Relaxed structures from a DFT study of an adlayer of MoCp on Mo(111)

They can include metastable forms and reference structures, such as a clean host or a free molecule. Learned potentials proposed many of the starting structures, and made any amorphous part.

A slab (C5H5Mo85), relaxed in rev-vdW-DF2 with the first 42 atoms held:
95
Lattice="11.7814 0 0 -5.8907 10.203 0 0 0 30" pbc="T T F"
Mo 9.257 0.486 6
Mo 1.683 1.943 6
Mo 5.891 3.401 6
Mo -1.683 4.859 6
Mo 2.525 6.316 6
Mo 6.732 7.774 6
Mo -0.841 9.231 6
Mo 6.732 0.972 6.909
Mo -0.841 2.429 6.909
Mo 3.366 3.887 6.909
Mo 7.574 5.344 6.909
Mo 0 6.802 6.909
Mo 4.208 8.26 6.909
Mo -3.366 9.717 6.909
Mo 0 0 7.818
Mo 4.208 1.458 7.818
Mo 8.415 2.915 7.818
Mo 0.842 4.373 7.818
Mo 5.049 5.83 7.818
Mo -2.525 7.288 7.818
Mo 1.683 8.745 7.818
Mo 9.257 0.486 8.727
Mo 1.683 1.943 8.727
Mo 5.891 3.401 8.727
Mo -1.683 4.859 8.727
Mo 2.525 6.316 8.727
Mo 6.732 7.774 8.727
Mo -0.841 9.231 8.727
Mo 6.732 0.972 9.636
Mo -0.841 2.429 9.636
Mo 3.366 3.887 9.636
Mo 7.574 5.344 9.636
Mo 0 6.802 9.636
Mo 4.208 8.26 9.636
Mo -3.366 9.717 9.636
Mo 0 0 10.545
Mo 4.208 1.458 10.545
Mo 8.415 2.915 10.545
Mo 0.842 4.373 10.545
Mo 5.049 5.83 10.545
Mo -2.525 7.288 10.545
Mo 1.683 8.745 10.545
Mo -0.844 9.23 11.449
Mo 9.256 0.484 11.467
Mo 1.682 1.946 11.468
Mo 5.892 3.402 11.467
Mo -1.684 4.86 11.472
Mo 2.524 6.314 11.472
Mo 6.728 7.776 11.471
Mo 6.741 0.973 12.383
Mo -0.841 2.424 12.39
Mo 3.367 3.885 12.394
Mo 7.57 5.34 12.395
Mo 0 6.804 12.364
Mo 4.208 8.25 12.395
Mo -3.386 9.709 12.382
Mo 4.203 1.455 13.303
Mo 8.413 2.903 13.295
Mo 0.817 4.401 13.304
Mo 5.057 5.832 13.299
Mo -2.516 7.286 13.298
Mo 1.665 8.736 13.301
Mo 5.88 10.201 13.298
Mo -0.859 9.26 14.108
Mo -1.707 4.865 14.227
Mo 2.533 6.309 14.231
Mo 9.242 0.445 14.266
Mo 1.688 1.95 14.258
Mo 5.886 3.401 14.269
Mo 6.748 7.757 14.279
Mo 6.753 0.994 15.045
Mo -0.852 2.432 15.008
Mo 3.345 3.916 15.019
Mo 7.59 5.333 15.036
Mo 4.199 8.24 15.036
Mo -3.415 9.722 15.043
Mo -0.015 6.818 15.131
Mo 5.049 5.83 15.75
Mo 11.773 0.011 15.761
Mo 4.203 1.439 15.846
Mo 8.413 2.899 15.762
Mo 0.844 4.294 15.768
Mo -2.495 7.292 15.9
Mo 1.645 8.738 15.898
Mo -0.9 9.367 16.62
C -0.672 6.438 17.385
C 0.74 6.932 17.387
H -0.869 5.376 17.595
H 1.557 6.227 17.595
C -1.489 7.472 18.08
C 0.735 8.25 18.079
H -2.439 7.243 18.577
C -0.596 8.486 18.604
H 1.621 8.663 18.574
H -0.84 9.186 19.404

A slab (C5H5Mo85), relaxed in rev-vdW-DF2 with the first 42 atoms held:
95
Lattice="11.7814 0 0 -5.8907 10.203 0 0 0 30" pbc="T T F"
Mo 9.257 0.486 6
Mo 1.683 1.943 6
Mo 5.891 3.401 6
Mo -1.683 4.859 6
Mo 2.525 6.316 6
Mo 6.732 7.774 6
Mo -0.841 9.231 6
Mo 6.732 0.972 6.909
Mo -0.841 2.429 6.909
Mo 3.366 3.887 6.909
Mo 7.574 5.344 6.909
Mo 0 6.802 6.909
Mo 4.208 8.26 6.909
Mo -3.366 9.717 6.909
Mo 0 0 7.818
Mo 4.208 1.458 7.818
Mo 8.415 2.915 7.818
Mo 0.842 4.373 7.818
Mo 5.049 5.83 7.818
Mo -2.525 7.288 7.818
Mo 1.683 8.745 7.818
Mo 9.257 0.486 8.727
Mo 1.683 1.943 8.727
Mo 5.891 3.401 8.727
Mo -1.683 4.859 8.727
Mo 2.525 6.316 8.727
Mo 6.732 7.774 8.727
Mo -0.841 9.231 8.727
Mo 6.732 0.972 9.636
Mo -0.841 2.429 9.636
Mo 3.366 3.887 9.636
Mo 7.574 5.344 9.636
Mo 0 6.802 9.636
Mo 4.208 8.26 9.636
Mo -3.366 9.717 9.636
Mo 0 0 10.545
Mo 4.208 1.458 10.545
Mo 8.415 2.915 10.545
Mo 0.842 4.373 10.545
Mo 5.049 5.83 10.545
Mo -2.525 7.288 10.545
Mo 1.683 8.745 10.545
Mo 9.256 0.488 11.451
Mo 1.682 1.941 11.466
Mo 5.893 3.403 11.467
Mo -1.682 4.858 11.469
Mo 2.524 6.318 11.466
Mo 6.731 7.775 11.472
Mo -0.842 9.233 11.47
Mo 6.719 0.969 12.392
Mo -0.835 2.433 12.395
Mo 3.365 3.883 12.396
Mo 7.574 5.342 12.404
Mo -0.003 6.798 12.402
Mo 4.213 8.244 12.393
Mo -3.365 9.711 12.403
Mo 4.209 1.463 13.29
Mo 8.415 2.909 13.299
Mo 0.838 4.364 13.288
Mo 5.037 5.83 13.289
Mo -2.529 7.288 13.289
Mo 1.681 8.745 13.295
Mo 5.882 10.201 13.3
Mo 9.251 0.479 14.157
Mo 1.69 1.932 14.287
Mo 5.893 3.413 14.294
Mo -1.686 4.874 14.299
Mo 2.504 6.311 14.291
Mo 6.738 7.758 14.303
Mo -0.866 9.226 14.297
Mo 6.718 0.971 15.046
Mo -0.835 2.432 15.046
Mo 3.358 3.885 15.021
Mo 7.565 5.352 15.033
Mo -0.012 6.791 15.031
Mo -3.359 9.715 15.032
Mo 4.204 8.244 15.05
Mo -2.531 7.287 15.746
Mo 11.761 0.002 15.794
Mo 4.203 1.473 15.753
Mo 8.416 2.896 15.792
Mo 0.845 4.364 15.754
Mo 5.031 5.819 15.752
Mo 1.68 8.752 15.794
Mo 9.254 0.479 16.73
C 10.442 0.734 18.749
C 2.562 9.759 18.737
H -0.279 0.977 18.8
C 8.14 0.951 18.764
H 7.142 1.379 18.79
C 9.366 1.68 18.755
H 9.472 2.762 18.808
H 4.538 8.692 18.773
H 1.843 8.942 18.805
C 3.986 9.628 18.754

A slab (C5H5Mo85), relaxed in rev-vdW-DF2 with the first 42 atoms held:
95
Lattice="11.7814 0 0 -5.8907 10.203 0 0 0 30" pbc="T T F"
Mo 9.257 0.486 6
Mo 1.683 1.943 6
Mo 5.891 3.401 6
Mo -1.683 4.859 6
Mo 2.525 6.316 6
Mo 6.732 7.774 6
Mo -0.841 9.231 6
Mo 6.732 0.972 6.909
Mo -0.841 2.429 6.909
Mo 3.366 3.887 6.909
Mo 7.574 5.344 6.909
Mo 0 6.802 6.909
Mo 4.208 8.26 6.909
Mo -3.366 9.717 6.909
Mo 0 0 7.818
Mo 4.208 1.458 7.818
Mo 8.415 2.915 7.818
Mo 0.842 4.373 7.818
Mo 5.049 5.83 7.818
Mo -2.525 7.288 7.818
Mo 1.683 8.745 7.818
Mo 9.257 0.486 8.727
Mo 1.683 1.943 8.727
Mo 5.891 3.401 8.727
Mo -1.683 4.859 8.727
Mo 2.525 6.316 8.727
Mo 6.732 7.774 8.727
Mo -0.841 9.231 8.727
Mo 6.732 0.972 9.636
Mo -0.841 2.429 9.636
Mo 3.366 3.887 9.636
Mo 7.574 5.344 9.636
Mo 0 6.802 9.636
Mo 4.208 8.26 9.636
Mo -3.366 9.717 9.636
Mo 0 0 10.545
Mo 4.208 1.458 10.545
Mo 8.415 2.915 10.545
Mo 0.842 4.373 10.545
Mo 5.049 5.83 10.545
Mo -2.525 7.288 10.545
Mo 1.683 8.745 10.545
Mo 9.255 0.488 11.472
Mo 1.683 1.945 11.47
Mo 5.889 3.402 11.451
Mo -1.684 4.856 11.466
Mo 2.527 6.318 11.467
Mo 6.733 7.774 11.469
Mo -0.843 9.234 11.466
Mo 6.738 0.956 12.394
Mo -0.841 2.424 12.404
Mo 3.353 3.884 12.392
Mo 7.58 5.348 12.394
Mo -0.001 6.798 12.396
Mo 4.208 8.257 12.404
Mo -3.37 9.713 12.402
Mo 11.776 0 13.289
Mo 4.205 1.458 13.297
Mo 8.406 2.914 13.3
Mo 0.843 4.378 13.29
Mo 5.049 5.824 13.297
Mo -2.528 7.279 13.288
Mo 1.671 8.745 13.288
Mo 5.884 3.395 14.157
Mo 9.263 0.47 14.302
Mo 1.658 1.938 14.297
Mo -1.676 4.847 14.287
Mo 2.527 6.328 14.294
Mo 6.728 7.788 14.299
Mo -0.862 9.225 14.29
Mo 6.729 0.956 15.049
Mo -0.835 2.427 15.033
Mo 3.352 3.886 15.046
Mo 7.58 5.346 15.047
Mo -0.007 6.8 15.021
Mo 4.199 8.268 15.033
Mo -3.379 9.706 15.03
Mo 5.885 10.201 15.746
Mo 4.207 1.464 15.793
Mo 8.393 2.915 15.794
Mo 0.837 4.388 15.753
Mo 5.048 5.814 15.794
Mo -2.521 7.279 15.753
Mo 1.664 8.734 15.752
Mo 5.888 3.396 16.73
C 5.624 4.591 18.736
H 4.974 1.291 18.814
H 7.612 1.877 18.8
C 5.403 2.29 18.751
C 6.801 2.601 18.756
C 4.68 3.519 18.762
H 3.599 3.624 18.783
C 6.936 4.02 18.754
H 7.871 4.574 18.78
H 5.391 5.654 18.801

A slab (C10H10Mo86), relaxed in rev-vdW-DF2 with the first 42 atoms held:
106
Lattice="11.7814 0 0 -5.8907 10.203 0 0 0 30" pbc="T T F"
Mo 9.257 0.486 6
Mo 1.683 1.943 6
Mo 5.891 3.401 6
Mo -1.683 4.859 6
Mo 2.525 6.316 6
Mo 6.732 7.774 6
Mo -0.841 9.231 6
Mo 6.732 0.972 6.909
Mo -0.841 2.429 6.909
Mo 3.366 3.887 6.909
Mo 7.574 5.344 6.909
Mo 0 6.802 6.909
Mo 4.208 8.26 6.909
Mo -3.366 9.717 6.909
Mo 0 0 7.818
Mo 4.208 1.458 7.818
Mo 8.415 2.915 7.818
Mo 0.842 4.373 7.818
Mo 5.049 5.83 7.818
Mo -2.525 7.288 7.818
Mo 1.683 8.745 7.818
Mo 9.257 0.486 8.727
Mo 1.683 1.943 8.727
Mo 5.891 3.401 8.727
Mo -1.683 4.859 8.727
Mo 2.525 6.316 8.727
Mo 6.732 7.774 8.727
Mo -0.841 9.231 8.727
Mo 6.732 0.972 9.636
Mo -0.841 2.429 9.636
Mo 3.366 3.887 9.636
Mo 7.574 5.344 9.636
Mo 0 6.802 9.636
Mo 4.208 8.26 9.636
Mo -3.366 9.717 9.636
Mo 0 0 10.545
Mo 4.208 1.458 10.545
Mo 8.415 2.915 10.545
Mo 0.842 4.373 10.545
Mo 5.049 5.83 10.545
Mo -2.525 7.288 10.545
Mo 1.683 8.745 10.545
Mo 9.262 0.488 11.476
Mo 1.682 1.942 11.476
Mo 5.889 3.401 11.457
Mo -1.688 4.856 11.473
Mo 2.525 6.318 11.455
Mo 6.733 7.771 11.47
Mo -0.841 9.232 11.473
Mo 6.734 0.96 12.386
Mo -0.846 2.426 12.397
Mo 3.357 3.875 12.379
Mo 7.583 5.345 12.388
Mo 0.003 6.794 12.357
Mo 4.212 8.275 12.385
Mo -3.376 9.716 12.39
Mo 11.778 0.003 13.298
Mo 4.197 1.455 13.299
Mo 8.403 2.901 13.307
Mo 0.841 4.391 13.3
Mo 5.049 5.828 13.303
Mo -2.494 7.282 13.305
Mo 1.667 8.732 13.292
Mo 2.557 6.316 14.114
Mo 5.885 3.403 14.157
Mo -1.687 4.845 14.224
Mo -0.84 9.238 14.216
Mo 9.235 0.463 14.274
Mo 1.632 1.985 14.284
Mo 6.737 7.773 14.258
Mo -0.846 2.437 15.044
Mo 7.614 5.342 15.043
Mo 4.221 8.299 15.046
Mo -3.382 9.707 15.011
Mo 6.71 0.946 15.059
Mo 3.368 3.856 15.076
Mo 0.007 6.801 15.127
Mo 4.195 1.467 15.81
Mo 8.382 2.906 15.804
Mo -2.593 7.316 15.783
Mo 5.89 10.196 15.766
Mo 0.836 4.411 15.915
Mo 5.026 5.817 15.881
Mo 1.65 8.703 15.906
Mo 2.637 6.302 16.636
Mo 5.91 3.364 16.759
C -0.294 6.088 17.378
C -0.015 7.557 17.38
H -1.319 5.734 17.57
H -0.84 8.262 17.575
C 0.842 5.429 18.083
C 1.284 7.75 18.08
H 0.732 4.468 18.6
C 1.718 6.466 18.608
H 1.55 8.684 18.589
H 7.408 1.482 18.695
C 5.298 2.259 18.748
C 6.728 2.329 18.724
H 4.704 1.346 18.792
C 4.798 3.592 18.837
C 7.103 3.704 18.769
H 8.12 4.09 18.799
C 5.907 4.489 18.828
H 3.749 3.874 18.88
H 5.859 5.573 18.917
H 2.407 6.339 19.445

A slab (C10H10Mo86), relaxed in rev-vdW-DF2 with the first 42 atoms held:
106
Lattice="11.7814 0 0 -5.8907 10.203 0 0 0 30" pbc="T T F"
Mo 9.257 0.486 6
Mo 1.683 1.943 6
Mo 5.891 3.401 6
Mo -1.683 4.859 6
Mo 2.525 6.316 6
Mo 6.732 7.774 6
Mo -0.841 9.231 6
Mo 6.732 0.972 6.909
Mo -0.841 2.429 6.909
Mo 3.366 3.887 6.909
Mo 7.574 5.344 6.909
Mo 0 6.802 6.909
Mo 4.208 8.26 6.909
Mo -3.366 9.717 6.909
Mo 0 0 7.818
Mo 4.208 1.458 7.818
Mo 8.415 2.915 7.818
Mo 0.842 4.373 7.818
Mo 5.049 5.83 7.818
Mo -2.525 7.288 7.818
Mo 1.683 8.745 7.818
Mo 9.257 0.486 8.727
Mo 1.683 1.943 8.727
Mo 5.891 3.401 8.727
Mo -1.683 4.859 8.727
Mo 2.525 6.316 8.727
Mo 6.732 7.774 8.727
Mo -0.841 9.231 8.727
Mo 6.732 0.972 9.636
Mo -0.841 2.429 9.636
Mo 3.366 3.887 9.636
Mo 7.574 5.344 9.636
Mo 0 6.802 9.636
Mo 4.208 8.26 9.636
Mo -3.366 9.717 9.636
Mo 0 0 10.545
Mo 4.208 1.458 10.545
Mo 8.415 2.915 10.545
Mo 0.842 4.373 10.545
Mo 5.049 5.83 10.545
Mo -2.525 7.288 10.545
Mo 1.683 8.745 10.545
Mo 9.256 0.49 11.453
Mo 1.681 1.942 11.473
Mo 5.896 3.402 11.475
Mo -1.682 4.857 11.456
Mo 2.524 6.313 11.467
Mo 6.732 7.777 11.471
Mo -0.843 9.233 11.473
Mo 6.719 0.971 12.397
Mo -0.833 2.422 12.392
Mo 3.369 3.878 12.397
Mo 7.566 5.341 12.394
Mo 0.004 6.804 12.386
Mo 4.214 8.247 12.388
Mo -3.366 9.717 12.4
Mo 11.762 0.006 13.306
Mo 4.209 1.463 13.292
Mo 8.422 2.91 13.324
Mo 0.833 4.36 13.3
Mo 5.049 5.829 13.288
Mo -2.527 7.28 13.289
Mo 1.682 8.739 13.274
Mo 9.242 0.48 14.165
Mo -1.689 4.859 14.167
Mo 1.695 1.92 14.301
Mo 5.889 3.402 14.291
Mo 2.523 6.296 14.27
Mo 6.746 7.775 14.28
Mo -0.867 9.241 14.284
Mo 3.377 3.879 15.028
Mo -0.005 6.791 15.032
Mo 4.211 8.234 15.032
Mo -3.372 9.724 15.038
Mo 6.714 0.958 15.052
Mo -0.842 2.423 15.101
Mo 7.556 5.356 15.057
Mo 4.205 1.468 15.758
Mo 0.828 4.374 15.806
Mo 5.039 5.83 15.76
Mo -2.529 7.28 15.796
Mo 1.69 8.726 15.783
Mo 5.854 10.2 15.814
Mo 8.465 2.906 15.882
Mo 9.222 0.374 16.757
Mo -1.668 4.958 16.759
H 2.249 8.104 18.326
H -0.597 7.372 18.4
C -1.056 6.398 18.55
H 4.894 8.606 18.543
C 2.7 9.094 18.46
C -2.456 6.138 18.643
H -3.252 6.883 18.62
C 4.103 9.349 18.619
C 7.894 0.115 18.711
H 6.816 0.25 18.699
C -0.363 5.158 18.714
H 0.719 5.032 18.755
C 10.157 0.523 18.936
C -2.63 4.738 18.89
C 8.86 1.126 18.976
C -1.336 4.142 18.952
H 11.107 1.011 19.139
H -1.112 3.099 19.136
H 8.194 4.249 19.052
H 8.633 2.153 19.239

A slab (C10H10Mo86), relaxed in rev-vdW-DF2 with the first 42 atoms held:
106
Lattice="11.7814 0 0 -5.8907 10.203 0 0 0 30" pbc="T T F"
Mo 9.257 0.486 6
Mo 1.683 1.943 6
Mo 5.891 3.401 6
Mo -1.683 4.859 6
Mo 2.525 6.316 6
Mo 6.732 7.774 6
Mo -0.841 9.231 6
Mo 6.732 0.972 6.909
Mo -0.841 2.429 6.909
Mo 3.366 3.887 6.909
Mo 7.574 5.344 6.909
Mo 0 6.802 6.909
Mo 4.208 8.26 6.909
Mo -3.366 9.717 6.909
Mo 0 0 7.818
Mo 4.208 1.458 7.818
Mo 8.415 2.915 7.818
Mo 0.842 4.373 7.818
Mo 5.049 5.83 7.818
Mo -2.525 7.288 7.818
Mo 1.683 8.745 7.818
Mo 9.257 0.486 8.727
Mo 1.683 1.943 8.727
Mo 5.891 3.401 8.727
Mo -1.683 4.859 8.727
Mo 2.525 6.316 8.727
Mo 6.732 7.774 8.727
Mo -0.841 9.231 8.727
Mo 6.732 0.972 9.636
Mo -0.841 2.429 9.636
Mo 3.366 3.887 9.636
Mo 7.574 5.344 9.636
Mo 0 6.802 9.636
Mo 4.208 8.26 9.636
Mo -3.366 9.717 9.636
Mo 0 0 10.545
Mo 4.208 1.458 10.545
Mo 8.415 2.915 10.545
Mo 0.842 4.373 10.545
Mo 5.049 5.83 10.545
Mo -2.525 7.288 10.545
Mo 1.683 8.745 10.545
Mo 9.264 0.488 11.475
Mo 1.683 1.941 11.471
Mo 5.888 3.402 11.473
Mo -1.688 4.859 11.477
Mo 2.523 6.319 11.454
Mo 6.733 7.774 11.456
Mo -0.839 9.23 11.472
Mo 6.735 0.973 12.389
Mo -0.849 2.427 12.393
Mo 3.361 3.87 12.381
Mo 7.583 5.332 12.396
Mo 0.003 6.793 12.359
Mo 4.201 8.269 12.38
Mo -3.366 9.719 12.386
Mo 4.197 1.452 13.295
Mo 8.402 2.905 13.302
Mo 0.841 4.381 13.295
Mo 5.049 5.829 13.302
Mo -2.5 7.292 13.307
Mo 1.678 8.733 13.298
Mo -5.889 10.199 13.303
Mo 2.542 6.299 14.114
Mo -1.679 4.83 14.234
Mo 6.727 7.763 14.159
Mo -0.819 9.24 14.212
Mo 9.232 0.48 14.28
Mo 1.651 1.98 14.266
Mo 5.874 3.404 14.271
Mo 6.712 0.959 15.032
Mo -0.857 2.449 15.042
Mo 3.358 3.834 15.05
Mo -3.355 9.723 15.038
Mo 7.614 5.344 15.051
Mo 0.035 6.791 15.119
Mo 4.216 8.279 15.072
Mo 4.198 1.449 15.774
Mo 8.399 2.906 15.76
Mo -2.591 7.334 15.805
Mo 5.891 10.19 15.815
Mo 0.846 4.397 15.919
Mo 5.017 5.849 15.881
Mo 1.658 8.723 15.902
Mo 2.626 6.277 16.637
Mo 6.714 7.819 16.778
C -0.283 6.051 17.387
C -0.037 7.527 17.359
H -1.3 5.672 17.56
H -0.871 8.217 17.575
C 0.859 5.428 18.101
C 1.268 7.755 18.055
H 0.781 4.464 18.616
C 1.717 6.486 18.608
H 1.5 8.699 18.564
C -5.145 9.113 18.744
C 6.051 6.877 18.836
C 5.534 8.207 18.785
C -3.941 8.339 18.798
H 4.484 8.484 18.764
H -2.932 8.741 18.833
H -5.204 10.201 18.761
H 5.466 5.963 18.92
H 8.161 6.121 18.926
C 7.478 6.963 18.858
H 2.41 6.377 19.444

A slab (C10H10Mo86), relaxed in rev-vdW-DF2 with the first 42 atoms held:
106
Lattice="11.7814 0 0 -5.8907 10.203 0 0 0 30" pbc="T T F"
Mo 9.257 0.486 6
Mo 1.683 1.943 6
Mo 5.891 3.401 6
Mo -1.683 4.859 6
Mo 2.525 6.316 6
Mo 6.732 7.774 6
Mo -0.841 9.231 6
Mo 6.732 0.972 6.909
Mo -0.841 2.429 6.909
Mo 3.366 3.887 6.909
Mo 7.574 5.344 6.909
Mo 0 6.802 6.909
Mo 4.208 8.26 6.909
Mo -3.366 9.717 6.909
Mo 0 0 7.818
Mo 4.208 1.458 7.818
Mo 8.415 2.915 7.818
Mo 0.842 4.373 7.818
Mo 5.049 5.83 7.818
Mo -2.525 7.288 7.818
Mo 1.683 8.745 7.818
Mo 9.257 0.486 8.727
Mo 1.683 1.943 8.727
Mo 5.891 3.401 8.727
Mo -1.683 4.859 8.727
Mo 2.525 6.316 8.727
Mo 6.732 7.774 8.727
Mo -0.841 9.231 8.727
Mo 6.732 0.972 9.636
Mo -0.841 2.429 9.636
Mo 3.366 3.887 9.636
Mo 7.574 5.344 9.636
Mo 0 6.802 9.636
Mo 4.208 8.26 9.636
Mo -3.366 9.717 9.636
Mo 0 0 10.545
Mo 4.208 1.458 10.545
Mo 8.415 2.915 10.545
Mo 0.842 4.373 10.545
Mo 5.049 5.83 10.545
Mo -2.525 7.288 10.545
Mo 1.683 8.745 10.545
Mo 9.263 0.488 11.471
Mo 1.685 1.94 11.472
Mo 5.886 3.403 11.476
Mo -1.685 4.861 11.476
Mo 2.521 6.321 11.451
Mo 6.732 7.772 11.453
Mo -0.837 9.228 11.476
Mo 6.737 0.974 12.387
Mo -0.842 2.43 12.391
Mo 3.366 3.869 12.381
Mo 7.585 5.334 12.395
Mo 0.005 6.792 12.372
Mo 4.202 8.264 12.377
Mo -3.358 9.714 12.392
Mo 4.196 1.449 13.299
Mo 8.402 2.917 13.294
Mo 0.839 4.388 13.292
Mo 5.045 5.83 13.309
Mo -2.51 7.291 13.299
Mo 1.679 8.732 13.306
Mo 5.895 10.191 13.3
Mo 2.527 6.285 14.135
Mo -1.668 4.839 14.233
Mo 6.727 7.766 14.16
Mo 9.264 0.5 14.267
Mo 1.664 1.976 14.269
Mo 5.872 3.409 14.279
Mo -0.822 9.22 14.253
Mo 6.727 0.981 15.017
Mo -0.855 2.445 15.029
Mo -3.358 9.708 15.048
Mo 3.371 3.842 15.064
Mo 7.61 5.35 15.055
Mo -0.01 6.806 15.129
Mo 4.198 8.258 15.072
Mo 4.206 1.44 15.772
Mo 8.401 2.894 15.754
Mo -2.582 7.304 15.843
Mo 1.736 8.808 15.817
Mo 5.888 10.183 15.811
Mo 0.877 4.344 15.932
Mo 5.019 5.858 15.876
Mo 2.499 6.257 16.644
Mo 6.694 7.806 16.782
C -0.743 6.742 17.268
C -0.467 5.331 17.639
C 0.525 7.467 17.633
H -1.262 4.591 17.744
H -1.662 7.204 17.748
H 0.468 8.552 17.845
C 0.792 5.252 18.319
C 1.349 6.585 18.457
H 4.358 8.326 18.704
C 6.456 9.109 18.736
H -5.467 10.191 18.745
C 6.035 6.837 18.836
C 5.424 8.125 18.759
C -4.071 8.429 18.837
H 1.122 4.391 18.901
H 5.517 5.883 18.915
C 7.451 7.03 18.898
H -3.097 8.909 18.885
H -3.591 6.24 19.004
H 2.02 6.909 19.257

A slab (C15H15Mo87), relaxed in rev-vdW-DF2 with the first 42 atoms held:
117
Lattice="11.7814 0 0 -5.8907 10.203 0 0 0 30" pbc="T T F"
Mo 9.257 0.486 6
Mo 1.683 1.943 6
Mo 5.891 3.401 6
Mo -1.683 4.859 6
Mo 2.525 6.316 6
Mo 6.732 7.774 6
Mo -0.841 9.231 6
Mo 6.732 0.972 6.909
Mo -0.841 2.429 6.909
Mo 3.366 3.887 6.909
Mo 7.574 5.344 6.909
Mo 0 6.802 6.909
Mo 4.208 8.26 6.909
Mo -3.366 9.717 6.909
Mo 0 0 7.818
Mo 4.208 1.458 7.818
Mo 8.415 2.915 7.818
Mo 0.842 4.373 7.818
Mo 5.049 5.83 7.818
Mo -2.525 7.288 7.818
Mo 1.683 8.745 7.818
Mo 9.257 0.486 8.727
Mo 1.683 1.943 8.727
Mo 5.891 3.401 8.727
Mo -1.683 4.859 8.727
Mo 2.525 6.316 8.727
Mo 6.732 7.774 8.727
Mo -0.841 9.231 8.727
Mo 6.732 0.972 9.636
Mo -0.841 2.429 9.636
Mo 3.366 3.887 9.636
Mo 7.574 5.344 9.636
Mo 0 6.802 9.636
Mo 4.208 8.26 9.636
Mo -3.366 9.717 9.636
Mo 0 0 10.545
Mo 4.208 1.458 10.545
Mo 8.415 2.915 10.545
Mo 0.842 4.373 10.545
Mo 5.049 5.83 10.545
Mo -2.525 7.288 10.545
Mo 1.683 8.745 10.545
Mo 9.26 0.491 11.479
Mo 1.681 1.943 11.477
Mo 5.888 3.402 11.46
Mo -1.687 4.857 11.48
Mo 2.528 6.318 11.464
Mo 6.736 7.77 11.463
Mo -0.84 9.229 11.475
Mo 6.739 0.965 12.38
Mo -0.849 2.43 12.391
Mo 3.354 3.875 12.38
Mo 7.587 5.338 12.392
Mo 0.005 6.789 12.359
Mo 4.205 8.271 12.38
Mo -3.372 9.72 12.383
Mo 4.203 1.45 13.285
Mo 8.396 2.91 13.31
Mo 0.844 4.391 13.296
Mo 5.057 5.827 13.308
Mo -2.501 7.284 13.31
Mo 1.675 8.731 13.288
Mo 5.888 10.202 13.282
Mo 2.559 6.305 14.125
Mo 5.882 3.412 14.165
Mo -1.674 4.826 14.236
Mo 6.721 7.768 14.175
Mo -0.828 9.233 14.201
Mo 9.243 0.476 14.269
Mo 1.63 1.989 14.271
Mo 6.721 0.945 15.046
Mo -3.375 9.705 15.024
Mo -0.854 2.452 15.051
Mo 3.363 3.84 15.076
Mo 7.61 5.349 15.101
Mo 0.032 6.791 15.123
Mo 4.21 8.297 15.075
Mo -0.002 0.004 15.819
Mo 4.206 1.454 15.796
Mo 8.37 2.905 15.829
Mo -2.598 7.337 15.816
Mo 0.843 4.408 15.932
Mo 5.045 5.826 15.939
Mo 1.654 8.713 15.903
Mo 2.636 6.284 16.653
Mo 5.885 3.285 16.776
Mo 6.699 7.921 16.81
C -0.293 6.072 17.386
C -0.038 7.545 17.363
H -1.314 5.7 17.561
H -0.874 8.235 17.573
C 0.845 5.436 18.1
C 1.268 7.765 18.059
H 0.515 0.423 18.334
H 5.923 0.662 18.438
C -5.231 9.548 18.482
C 5.897 1.74 18.58
H 0.743 4.485 18.635
C 1.715 6.49 18.61
H 1.501 8.702 18.581
H -2.994 9.372 18.575
H 3.695 2.19 18.703
H 8.08 2.269 18.72
C 4.726 2.544 18.706
C 7.039 2.594 18.704
C 5.524 8.586 18.746
H 4.454 8.773 18.707
C -3.967 8.896 18.664
C 5.14 3.894 18.93
C 6.567 3.921 18.943
C 6.149 7.345 19.047
C -4.216 7.538 19.003
H 4.468 4.733 19.089
H 7.196 4.792 19.093
H -3.456 6.792 19.225
H 5.635 6.432 19.323
H 2.371 6.387 19.477
